Relaxed crystal structures

Y2AuC2 (I4/mmm), relaxed in r2SCAN:
{"group": "I4/mmm", "cell": {"a": 3.603, "c": 13.09}, "sites": [["Y", "4e", 0, 0, 0.3418], ["Au", "2a", 0, 0, 0], ["C", "4e", 0, 0, 0.1586]]}

Y2AuH4 (I4/mmm), relaxed in r2SCAN:
{"group": "I4/mmm", "cell": {"a": 3.616, "c": 12.842}, "sites": [["Y", "4e", 0, 0, 0.3542], ["Au", "2a", 0, 0, 0], ["H", "4e", 0, 0, 0.1369], ["H", "4d", 0, 0.5, 0.25]]}

YAu2O4 (I41/a), relaxed in r2SCAN:
{"group": "I4_1/a", "origin": 2, "cell": {"a": 6.005, "c": 10.015}, "sites": [["Y", "4b", 0, 0.25, 0.625], ["Au", "8c", 0, 0, 0], ["O", "16f", 0.1616, 0.9327, 0.1803]]}

YAu2Al (Fm-3m), relaxed in r2SCAN:
{"group": "Fm-3m", "cell": {"a": 6.788}, "sites": [["Y", "4a", 0, 0, 0], ["Al", "4b", 0.5, 0.5, 0.5], ["Au", "8c", 0.25, 0.25, 0.25]]}

YAu2Al2 (P4/nmm), relaxed in r2SCAN:
{"group": "P4/nmm", "origin": 2, "cell": {"a": 4.309, "c": 10.463}, "sites": [["Y", "2c", 0.25, 0.25, 0.7489], ["Al", "2a", 0.75, 0.25, 0], ["Au", "2b", 0.75, 0.25, 0.5], ["Au", "2c", 0.25, 0.25, 0.1334], ["Al", "2c", 0.25, 0.25, 0.3681]]}

YAuC (C2/m), relaxed in r2SCAN:
{"group": "C2/m", "cell": {"a": 7.221, "b": 3.733, "c": 8.469, "beta": 93.29}, "sites": [["Y", "4i", 0.1492, 0, 0.1754], ["Au", "4i", 0.8353, 0, 0.4039], ["C", "4i", 0.4245, 0, 0.0395]]}

Y4AuN3 (R-3m), relaxed in PBEsol:
{"group": "R-3m", "cell": {"a": 3.465, "c": 38.163}, "sites": [["Au", "3a", 0, 0, 0], ["Y", "6c", 0, 0, 0.1311], ["Y", "6c", 0, 0, 0.3926], ["N", "6c", 0, 0, 0.2416], ["N", "3b", 0, 0, 0.5]]}

YAu2Be2 (P4/nmm), relaxed in PBEsol:
{"group": "P4/nmm", "origin": 2, "cell": {"a": 4.156, "c": 9.207}, "sites": [["Y", "2c", 0.25, 0.25, 0.7567], ["Be", "2a", 0.75, 0.25, 0], ["Au", "2b", 0.75, 0.25, 0.5], ["Au", "2c", 0.25, 0.25, 0.1228], ["Be", "2c", 0.25, 0.25, 0.372]]}

YAu2Si2 (P4/nmm), relaxed in r2SCAN:
{"group": "P4/nmm", "origin": 2, "cell": {"a": 4.185, "c": 10.601}, "sites": [["Y", "2c", 0.25, 0.25, 0.7399], ["Si", "2a", 0.75, 0.25, 0], ["Au", "2b", 0.75, 0.25, 0.5], ["Au", "2c", 0.25, 0.25, 0.136], ["Si", "2c", 0.25, 0.25, 0.3632]]}

YAuH2 (P4/nmm), relaxed in PBEsol:
{"group": "P4/nmm", "origin": 2, "cell": {"a": 3.558, "c": 7.693}, "sites": [["Y", "2c", 0.25, 0.25, 0.1832], ["Au", "2c", 0.25, 0.25, 0.5801], ["H", "2a", 0.75, 0.25, 0], ["H", "2c", 0.25, 0.25, 0.8095]]}

Y2Au6Si3 (P-62m), relaxed in r2SCAN:
{"group": "P-62m", "cell": {"a": 7.533, "c": 4.328}, "sites": [["Y", "2d", "1/3", "2/3", 0.5], ["Au", "3g", 0.2176, 0, 0.5], ["Au", "3f", 0.6726, 0, 0], ["Si", "3f", 0.3557, 0, 0]]}

YAu2O4 (I41/a), relaxed in PBEsol:
{"group": "I4_1/a", "origin": 2, "cell": {"a": 5.948, "c": 9.997}, "sites": [["Y", "4b", 0, 0.25, 0.625], ["Au", "8c", 0, 0, 0], ["O", "16f", 0.1614, 0.9328, 0.1806]]}
